Relaxed point defects in Cd2SnSiP4 (I-4)

Each is one defect in a periodic cell, named by the atoms that it adds and removes. Nearby atoms may have rearranged, and its site needn't be the most stable one. Unless it was free, the lattice is the bulk crystal's, which may come from another functional.

Tm in place of one Sn atom (Cd12P24Si6Sn5Tm, charge +1), loosely relaxed in r2SCAN:
48
Lattice="2.905 -8.7151 -5.5242 2.905 8.7151 -5.5242 8.7151 -2.905 5.5242" pbc="T T T"
Cd 5.808 0.013 -10.964
Cd 6.127 -3.038 -8.428
P 7.443 -1.26 -7.106
P 4.13 1.433 -7.141
P 4.352 -4.352 -6.949
Tm 5.001 -0.861 -6.347
Cd 8.688 -3.008 -5.756
Sn 5.819 -5.682 -5.363
P 10.178 -1.565 -4.249
P 4.628 4.032 -4.194
P 6.342 0.729 -4.075
P 4.554 -7.364 -4.023
P 12.878 -4.189 -3.965
P 7.176 -4.091 -3.97
P 4.956 -0.989 -3.658
Cd 8.598 0.035 -2.953
Si 11.539 -2.701 -2.902
Si 5.868 -8.74 -2.828
Si 5.694 2.596 -2.784
Cd 2.984 -5.82 -2.719
Cd 8.791 -5.706 -2.73
Si 11.603 2.882 -2.717
Cd 8.71 5.802 -2.711
Si 5.98 -2.734 -2.61
Cd 2.833 0.02 -2.501
P 10.177 1.591 -1.563
P 7.118 4.015 -1.622
P 7.202 -7.431 -1.534
P 4.536 -4.102 -1.526
P 10.349 -9.978 -1.442
P 10.374 -4.026 -1.435
P 1.295 -1.677 -1.368
P 7.324 -1.534 -1.31
P 4.39 1.639 -1.262
Cd 6.106 -5.614 -0.237
Cd 11.341 -5.933 -0.103
Cd 11.517 0.016 -0.085
Sn 8.723 -8.715 -0.014
Sn 2.975 -2.926 0.038
Sn 8.71 2.926 0.001
Cd 5.886 0.048 0.068
Sn 8.833 -2.818 0.164
P 7.472 -4.442 1.539
P 4.286 -1.333 1.463
P 10 -7.173 1.55
P 10.117 -1.248 1.634
P 7.47 1.389 1.557
Si 8.771 0.086 2.846

Tm in place of one Sn atom (Cd12P24Si6Sn5Tm, charge +3), loosely relaxed in r2SCAN:
48
Lattice="2.905 -8.7151 -5.5242 2.905 8.7151 -5.5242 8.7151 -2.905 5.5242" pbc="T T T"
Cd 5.725 -3.136 -8.537
P 4.212 1.432 -7.044
P 4.262 -4.431 -6.871
P 7.558 -0.935 -6.813
Tm 4.895 -0.981 -6.267
Cd 2.985 -8.683 -5.492
Cd 8.614 -2.946 -5.496
Sn 5.817 -5.787 -5.394
Cd 8.655 2.611 -5.447
Cd 2.801 -3.041 -5.241
P 6.99 0.414 -5.243
P 10.29 -1.589 -4.19
P 4.577 4.178 -4.164
P 4.544 -7.374 -3.962
P 12.959 -4.133 -3.981
P 7.12 -4.213 -3.936
P 4.447 -1.669 -3.748
Cd 8.69 -0.01 -2.942
Si 6.017 -8.591 -2.771
Si 11.59 -2.716 -2.787
Si 11.562 2.931 -2.759
Cd 2.968 -5.766 -2.688
Cd 8.904 -5.638 -2.659
Cd 2.898 0.101 -2.714
Si 5.816 -2.954 -2.586
Si 5.554 3.329 -2.394
P 10.136 1.665 -1.554
P 7.326 -7.307 -1.503
P 1.319 -1.598 -1.487
P 7.194 -1.555 -1.478
P 7.235 4.347 -1.485
P 10.375 -9.98 -1.448
P 4.513 1.688 -1.407
P 4.51 -4.272 -1.295
P 10.48 -4.078 -1.338
Cd 11.457 0.01 -0.103
Sn 8.763 -8.714 -0.03
Sn 2.943 -2.815 0.001
Cd 5.933 0.072 0.023
Sn 8.732 -2.851 0.054
Sn 8.716 2.962 0.074
P 7.359 -4.515 1.424
P 4.274 -1.253 1.443
P 10.017 -1.264 1.548
P 9.917 -7.231 1.616
P 7.448 1.412 1.559
Cd 5.928 -2.78 2.675
Si 8.751 0.083 2.825

Tm in place of one Sn atom (Cd12P24Si6Sn5Tm, charge +2, atomic moments summing to 0.5 μB), loosely relaxed in r2SCAN:
48
Lattice="2.905 -8.7151 -5.5242 2.905 8.7151 -5.5242 8.7151 -2.905 5.5242" pbc="T T T"
Cd 5.807 0.005 -10.981
Cd 6.073 -3.037 -8.452
P 4.163 1.434 -7.165
P 7.448 -1.258 -7.117
P 4.346 -4.353 -6.941
Tm 4.963 -0.873 -6.351
Cd 8.69 -2.993 -5.767
Sn 5.837 -5.679 -5.379
P 10.179 -1.576 -4.25
P 4.625 4.049 -4.195
P 4.555 -7.359 -4.055
P 6.375 0.695 -4.072
P 12.878 -4.195 -3.972
P 7.183 -4.085 -3.986
P 4.97 -0.973 -3.65
Si 11.545 -2.702 -2.904
Cd 8.62 0.012 -2.922
Si 5.863 -8.701 -2.832
Cd 2.997 -5.803 -2.753
Si 5.709 2.618 -2.81
Cd 8.789 -5.685 -2.716
Si 11.596 2.875 -2.708
Cd 8.71 5.822 -2.697
Si 5.988 -2.739 -2.615
Cd 2.826 0.027 -2.507
P 7.128 4 -1.616
P 7.2 -7.416 -1.526
P 4.539 -4.104 -1.543
P 10.185 1.57 -1.545
P 10.344 -9.973 -1.43
P 10.38 -4.013 -1.422
P 1.297 -1.678 -1.379
P 7.312 -1.54 -1.293
P 4.424 1.636 -1.279
Cd 6.106 -5.598 -0.234
Cd 11.315 -5.946 -0.111
Cd 11.537 -0.013 -0.079
Sn 8.714 -8.714 -0.008
Sn 2.98 -2.923 0.02
Sn 8.712 2.895 0.018
Cd 5.883 0.045 0.09
Sn 8.824 -2.822 0.188
P 9.986 -7.173 1.549
P 4.271 -1.34 1.481
P 7.449 -4.445 1.558
P 10.112 -1.244 1.639
P 7.452 1.388 1.582
Si 8.767 0.087 2.856

Tm in place of one Sn atom (Cd24P48Si12Sn11Tm, charge -1), relaxed in r2SCAN:
96
Lattice="-8.7151 -8.7151 -5.5242 8.7151 -8.7151 -5.5242 5.8101 -5.8101 11.0483" pbc="T T T"
P 1.63 -16.123 -9.571
Cd -0.031 -14.565 -8.292
P 1.645 -18.731 -7.074
P -4.241 -12.924 -7.01
P 1.561 -12.942 -7.009
Cd 2.894 -14.548 -5.505
Sn -0.014 -11.651 -5.52
Sn 5.804 -11.621 -5.515
Cd 2.862 -8.798 -5.519
Cd 8.702 -8.715 -5.511
P -4.459 -10.048 -4.121
P 4.443 -7.405 -4.107
P 4.481 -19 -4.03
P 1.293 -15.771 -3.964
P -1.301 -13.203 -4.024
P 4.51 -13.197 -4.043
P 1.262 -10.09 -4.016
P 7.074 -10.032 -4.04
P -1.306 -7.398 -4.037
Cd 2.863 -17.405 -2.751
Cd -2.921 -11.624 -2.767
Cd 8.732 -11.595 -2.767
Si -5.763 -8.772 -2.809
Si 5.753 -8.67 -2.797
Cd -2.919 -5.823 -2.751
Cd 2.897 -5.82 -2.773
Si 0.04 -14.47 -2.708
Si 5.805 -14.514 -2.748
Cd 2.902 -11.639 -2.727
Si -0.017 -8.732 -2.75
P 4.458 -21.628 -1.466
P -1.321 -15.793 -1.471
P 4.477 -15.808 -1.464
P 7.142 -13.217 -1.482
P -1.352 -10.011 -1.459
P 4.471 -9.997 -1.484
P -4.492 -7.44 -1.487
P 1.319 -7.434 -1.479
P 7.057 -7.42 -1.541
P -1.341 -4.2 -1.475
P 1.311 -13.17 -1.387
Cd 5.795 -17.438 0.001
Sn 2.894 -14.521 0.015
Sn 8.704 -14.521 0.004
Cd 5.804 -11.607 0.014
Cd 11.583 -11.619 -0.008
Sn -2.929 -8.716 0.012
Sn 2.907 -8.709 0.005
Tm 8.715 -8.715 0.01
Cd -0.01 -5.821 -0.002
Cd 5.815 -5.82 -0.01
Sn 2.906 -2.913 -0.011
Cd -0.027 -11.576 0.07
P 4.178 -18.773 1.463
P 1.598 -16.107 1.478
P 7.415 -16.112 1.473
P 9.982 -12.955 1.497
P -1.641 -12.945 1.502
P 4.185 -12.943 1.483
P 7.401 -10.369 1.546
P 1.617 -10.259 1.51
P -1.63 -7.138 1.487
P 4.209 -7.147 1.491
P 1.61 -4.49 1.467
Cd 5.801 -14.528 2.745
Si 8.696 -17.454 2.76
Si 2.894 -17.444 2.751
Cd -0.014 -14.532 2.762
Cd 11.6 -14.528 2.765
Si 8.644 -11.676 2.805
Si -2.938 -11.614 2.774
Si 2.904 -11.609 2.772
Cd -0.015 -8.7 2.781
Cd 5.834 -8.738 2.771
Si 2.907 -5.812 2.758
P 4.249 -16.168 4.017
P 10.032 -16.168 4.036
P 1.569 -12.909 4.033
P 10.009 -10.353 4.034
P -1.587 -10.333 4.047
P 7.356 -12.98 4.103
P 4.227 -10.328 4.069
P 1.571 -7.089 4.051
P 4.223 -4.52 4.056
Cd 2.943 -14.521 5.465
Sn -0.012 -11.634 5.521
Sn 5.798 -11.635 5.54
Sn 11.579 -11.625 5.519
Cd 2.889 -8.714 5.532
Cd 8.704 -8.722 5.512
Sn 5.806 -5.811 5.529
P 1.281 -10.06 7
P 7.09 -10.045 7.005
P 4.506 -7.384 7.008
Si 5.798 -8.717 8.289
P 7.125 -7.428 9.576

Tm in place of one Sn atom (Cd24P48Si12Sn11Tm, atomic moments summing to 0.5 μB), relaxed in r2SCAN:
96
Lattice="-8.7151 -8.7151 -5.5242 8.7151 -8.7151 -5.5242 5.8101 -5.8101 11.0483" pbc="T T T"
P 1.634 -16.123 -9.571
Cd -0.013 -14.541 -8.299
P 1.654 -18.755 -7.094
P -4.253 -12.918 -7.014
P 1.57 -12.932 -7.007
Tm -0.002 -17.421 -5.552
Cd 2.895 -14.552 -5.501
Cd -2.912 -14.516 -5.524
Sn -5.812 -11.608 -5.536
Sn -0.014 -11.645 -5.521
Sn 5.804 -11.614 -5.513
Cd 2.853 -8.792 -5.532
Cd 8.699 -8.709 -5.509
P -4.448 -10.034 -4.127
P 4.431 -7.408 -4.116
P 4.488 -19.003 -4.035
P 1.296 -15.78 -3.97
P -1.296 -13.198 -4.021
P 4.509 -13.195 -4.041
P 1.267 -10.081 -4.017
P 7.067 -10.021 -4.034
P -1.299 -7.384 -4.034
Cd 2.869 -17.41 -2.754
Cd -2.914 -11.621 -2.764
Cd 8.712 -11.613 -2.775
Si -5.76 -8.771 -2.812
Si -0.017 -8.726 -2.752
Si 5.742 -8.658 -2.796
Cd -2.921 -5.814 -2.754
Cd 2.889 -5.815 -2.78
Si 0.041 -14.479 -2.712
Si 5.8 -14.526 -2.75
Cd 2.904 -11.634 -2.728
P 7.041 -7.379 -1.558
P 4.463 -21.63 -1.466
P -1.316 -15.796 -1.468
P 4.475 -15.819 -1.457
P 7.126 -13.218 -1.482
P -1.346 -10.006 -1.457
P 4.477 -9.996 -1.485
P -4.495 -7.438 -1.492
P 1.319 -7.426 -1.481
P -1.343 -4.199 -1.473
P 1.308 -13.169 -1.396
Cd 5.807 -17.441 0.007
Sn 2.895 -14.518 0.011
Sn 8.71 -14.511 0
Cd 5.804 -11.601 0.022
Cd 11.587 -11.623 -0.005
Sn -2.935 -8.716 0.006
Sn 2.908 -8.709 -0.001
Cd -0.015 -5.818 -0.004
Cd -0.025 -11.581 0.063
P 4.171 -18.77 1.462
P 1.599 -16.104 1.478
P 7.422 -16.105 1.47
P 9.988 -12.955 1.502
P -1.642 -12.944 1.495
P 4.188 -12.947 1.485
P 7.41 -10.356 1.536
P 1.614 -10.256 1.5
P -1.629 -7.141 1.479
P 4.203 -7.144 1.489
P 1.614 -4.49 1.465
Cd 5.808 -14.528 2.748
Si 2.898 -17.434 2.759
Si 8.705 -17.441 2.761
Cd -0.01 -14.523 2.758
Cd 11.606 -14.527 2.765
Si 8.652 -11.667 2.799
Si -2.934 -11.615 2.775
Si 2.905 -11.604 2.766
Cd -0.017 -8.704 2.779
Cd 5.842 -8.736 2.766
Si 2.904 -5.815 2.769
P 4.253 -16.153 4.021
P 10.037 -16.155 4.041
P 1.576 -12.909 4.031
P 10.013 -10.347 4.039
P 4.229 -4.519 4.049
P 7.363 -12.971 4.095
P -1.584 -10.334 4.051
P 4.23 -10.323 4.061
P 1.568 -7.101 4.057
Cd 2.956 -14.506 5.465
Sn -0.004 -11.634 5.52
Sn 5.803 -11.627 5.531
Sn 11.575 -11.632 5.517
Cd 2.897 -8.717 5.534
Cd 8.706 -8.722 5.515
Sn 5.81 -5.812 5.522
P 1.279 -10.052 7
P 7.088 -10.038 7.008
P 4.509 -7.379 7.007
Si 5.797 -8.71 8.293
P 7.121 -7.41 9.574
